Relaxed structures: P-4m2 AlInP2(112) [zincblende (110)] on Fd-3m Si(110)

1 cell of AlInP2(112) on 2 of Si(110), with [1-10] along [001]; the film is strained by −4.0% and −4.2% in the plane and +3.3% along its normal. The learned potential PET-MAD placed the film on the substrate, for up to three pairs of terminations. DFT then relaxed up to 6 Å on each side of the interface, with the rest of the substrate held and the rest of the film rigid, and the same atoms of each slab alone.

The interface (9 Al, 4 H, 9 In, 18 P and 48 Si atoms), relaxed in r2SCAN+rVV10:
88
Lattice="0 5.431 0 -7.6806 0 0 0 0 56" pbc="T T F"
H -7.673 2.223 7.412
H -3.832 2.223 7.412
H -5.749 4.58 7.411
H -1.909 4.58 7.411
Si -5.753 0.02 8.627
Si -1.913 0.02 8.627
Si -7.672 1.355 8.628
Si -3.832 1.355 8.628
Si -7.675 2.723 10.528
Si -3.835 2.723 10.528
Si -5.754 4.077 10.526
Si -1.914 4.077 10.526
Si -5.758 0.004 12.441
Si -1.918 0.004 12.441
Si -7.677 1.359 12.44
Si -3.836 1.359 12.44
Si -3.84 2.716 14.355
Si 0 2.716 14.355
Si -5.76 4.073 14.355
Si -1.92 4.073 14.355
Si -5.76 0 16.275
Si -1.92 0 16.275
Si -3.84 1.358 16.275
Si 0 1.358 16.275
Si -3.84 2.716 18.195
Si 0 2.716 18.195
Si -5.76 4.073 18.195
Si -1.92 4.073 18.195
Si -5.76 0 20.115
Si -1.92 0 20.115
Si -3.84 1.358 20.115
Si 0 1.358 20.115
Si -3.84 2.716 22.035
Si 0 2.716 22.035
Si -5.76 4.073 22.035
Si -1.92 4.073 22.035
Si -5.76 0 23.955
Si -1.92 0 23.955
Si -3.84 1.358 23.955
Si 0 1.358 23.955
Si -3.844 2.724 25.862
Si -0.003 2.709 25.866
Si -5.767 4.072 25.882
Si -1.92 4.076 25.893
Si -1.939 0.014 27.823
Si -0.002 1.349 27.777
Si -3.851 1.363 27.764
Si -5.754 5.428 27.812
Si -0.014 2.753 29.643
Si -3.836 2.62 29.729
Si -5.726 4.013 29.702
Si -1.967 4.02 29.706
P -5.705 5.202 31.631
Al -3.803 1.135 31.688
In -0.064 1.225 31.656
P -1.997 5.057 31.734
P -3.776 2.369 33.694
In -5.79 3.821 33.746
Al -1.925 3.764 33.758
P -0.096 2.341 33.903
P -1.871 5.074 35.732
Al -0.019 1.04 35.86
In -3.865 1.111 35.859
P -5.853 5.062 35.938
P -7.625 2.354 37.816
Al -5.786 3.766 37.917
In -1.937 3.824 37.925
P -3.94 2.367 38.025
P -5.716 5.069 39.888
Al -3.877 1.05 39.988
In -0.027 1.109 39.996
P -2.03 5.083 40.097
P -3.806 2.354 41.959
In -5.798 3.824 42.067
Al -1.968 3.766 42.059
P -0.121 2.367 42.168
Al -0.059 1.022 44.096
In -3.873 1.092 44.101
P -1.897 5.025 44.066
P -5.879 5.065 44.259
P -7.669 2.382 46.032
P -3.978 2.335 46.28
Al -5.811 3.763 46.265
In -1.992 3.83 46.33
Al -3.936 0.612 47.842
In -0.032 0.726 47.86
P -5.75 4.774 48.403
P -2.062 4.991 48.619

The strained slab of P-4m2 AlInP2(112) [zincblende (110)] alone (9 Al, 9 In and 18 P atoms), relaxed in r2SCAN+rVV10:
36
Lattice="0 5.431 0 -7.6806 0 0 0 0 30.72" pbc="T T F"
P -5.683 4.99 6.715
P -2.027 4.763 6.928
In -0.052 0.718 7.442
Al -3.823 0.626 7.509
In -5.774 3.833 9.002
P -3.78 2.342 9.075
Al -1.94 3.773 9.077
P -0.091 2.37 9.294
P -1.871 5.056 11.094
Al -0.012 1.024 11.24
In -3.88 1.082 11.252
P -5.86 5.018 11.272
P -7.63 2.349 13.183
Al -5.791 3.761 13.284
In -1.942 3.819 13.292
P -3.945 2.362 13.392
P -5.72 5.064 15.254
Al -3.882 1.045 15.355
In -0.032 1.104 15.363
P -2.035 5.078 15.464
P -3.811 2.349 17.325
In -5.803 3.819 17.434
Al -1.972 3.761 17.426
P -0.126 2.362 17.535
P -1.902 5.02 19.432
Al -0.064 1.017 19.463
In -3.878 1.087 19.468
P -5.883 5.06 19.626
P -7.674 2.377 21.398
P -3.983 2.33 21.647
Al -5.816 3.758 21.632
In -1.996 3.825 21.697
Al -3.941 0.607 23.209
In -0.036 0.721 23.227
P -5.755 4.769 23.77
P -2.067 4.986 23.986
